Relaxed surfaces of Ag2HgSnS4 (I-42m)

Miller indices refer to the conventional cell with roughly a = 5.7 Å, c = 11.8 Å. A slab's termination, or an adsorbate's site, needn't be the most stable one. Unless it was free, the lattice is the bulk crystal's, which may come from another functional.

A (001) slab (6 Ag, 3 Hg, 12 S and 3 Sn atoms), relaxed in r2SCAN+rVV10:
24
Lattice="5.7214 0 0 0 5.7214 0 0 0 32.221" pbc="T T F"
Ag 0 2.861 8.41
S 3.975 1.32 8.659
S 1.746 4.402 8.659
Hg 0 0 10.072
Sn 2.861 2.861 10.188
S 1.444 1.52 11.625
S 4.278 4.201 11.625
Ag 2.861 0 13.054
Ag 0 2.861 13.222
S 4.331 1.338 14.651
S 1.391 4.383 14.651
Sn 0 0 16.11
Hg 2.861 2.861 16.11
S 1.391 1.338 17.57
S 4.331 4.383 17.57
Ag 0 2.861 18.999
Ag 2.861 0 19.167
S 4.278 1.52 20.596
S 1.444 4.201 20.596
Sn 2.861 2.861 22.033
Hg 0 0 22.149
S 1.746 1.32 23.562
S 3.975 4.402 23.562
Ag 0 2.861 23.81

A (001) slab (6 Ag, 3 Hg, 12 S and 3 Sn atoms), relaxed in r2SCAN+rVV10 with the first 12 atoms held:
24
Lattice="5.7214 0 0 0 5.7214 0 0 0 30.7622" pbc="T T F"
S 4.357 1.365 11.682
S 1.365 4.357 11.682
Sn 0 0 13.14
Hg 2.861 2.861 13.14
S 1.365 1.365 14.599
S 4.357 4.357 14.599
Ag 2.861 0 16.11
Ag 0 2.861 16.11
S 4.225 1.496 17.622
S 1.496 4.225 17.622
Hg 0 0 19.081
Sn 2.861 2.861 19.081
Sn 2.861 2.861 6.864
Hg 0 0 7.872
S 1.685 1.685 8.691
S 4.036 4.036 8.691
Ag 2.861 0 10.181
Ag 0 2.861 10.181
S 1.516 1.516 20.535
S 4.206 4.206 20.535
Ag 2.861 0 22.167
Ag 0 2.861 22.167
S 5.001 0.72 23.192
S 0.72 5.001 23.192

A (001) slab (6 Ag, 3 Hg, 12 S and 3 Sn atoms), relaxed in r2SCAN+rVV10 with the first 12 atoms held:
24
Lattice="5.7214 0 0 0 5.7214 0 0 0 30.7622" pbc="T T F"
S 4.357 1.365 11.682
S 1.365 4.357 11.682
Sn 0 0 13.14
Hg 2.861 2.861 13.14
S 1.365 1.365 14.599
S 4.357 4.357 14.599
Ag 2.861 0 16.11
Ag 0 2.861 16.11
S 4.225 1.496 17.622
S 1.496 4.225 17.622
Hg 0 0 19.081
Sn 2.861 2.861 19.081
Sn 2.861 2.861 6.895
Hg 0 0 7.782
S 1.681 1.681 8.7
S 4.041 4.041 8.7
Ag 2.861 0 10.177
Ag 0 2.861 10.177
S 1.513 1.513 20.537
S 4.208 4.208 20.537
Ag 2.861 0 22.154
Ag 0 2.861 22.154
S 5.001 0.72 23.223
S 0.72 5.001 23.223

A (101) slab (12 Ag, 6 Hg, 24 S and 6 Sn atoms), relaxed in r2SCAN+rVV10 with the first 22 atoms held:
48
Lattice="7.1871 0 0 -2.6325 10.4973 0 0 0 29.8644" pbc="T T F"
S 0.119 1.579 11.64
S 2.397 6.828 11.64
Hg 4.91 0.988 12.355
Hg 0 6.237 12.355
S 3.704 3.142 13.07
S -1.206 8.391 13.07
Ag 1.316 2.547 13.644
Ag 3.594 7.796 13.644
S 0.015 4.6 14.336
S 2.292 9.848 14.336
Sn 4.91 4.106 14.932
Sn 0 9.355 14.932
S 1.427 0.869 15.529
S 3.704 6.117 15.529
Ag 6.226 0.417 16.221
Ag 1.316 5.666 16.221
S 5.029 2.567 16.795
S 0.119 7.816 16.795
Hg 2.633 1.976 17.51
Hg 4.91 7.225 17.51
S 1.427 4.13 18.225
S 3.704 9.379 18.225
S 1.121 7.773 7.649
S 5.918 2.366 7.92
Hg 6.68 0.198 8.339
S 2.112 3.802 8.889
Ag -0.524 6.652 8.918
S 4.575 8.552 9.127
Ag 3.672 1.964 9.172
Sn 2.155 8.244 9.687
Sn 0.022 3.229 9.843
S 1.07 10.335 10.444
S 5.796 5.092 10.507
Ag 3.276 4.489 10.97
Ag -1.396 9.866 10.976
Ag 6.231 3.36 18.895
Ag 1.351 8.633 18.864
S 4.884 5.513 19.412
S 2.743 0.291 19.451
Sn 0.393 0.067 20
Sn 2.636 4.819 20.188
S 1.261 6.868 20.741
Ag 4.098 1.917 20.832
S 6.524 1.953 20.921
Ag -1.26 7.131 20.893
Hg 3.08 8.081 21.573
S 2.803 3.579 22.115
S -2.077 9.138 22.07
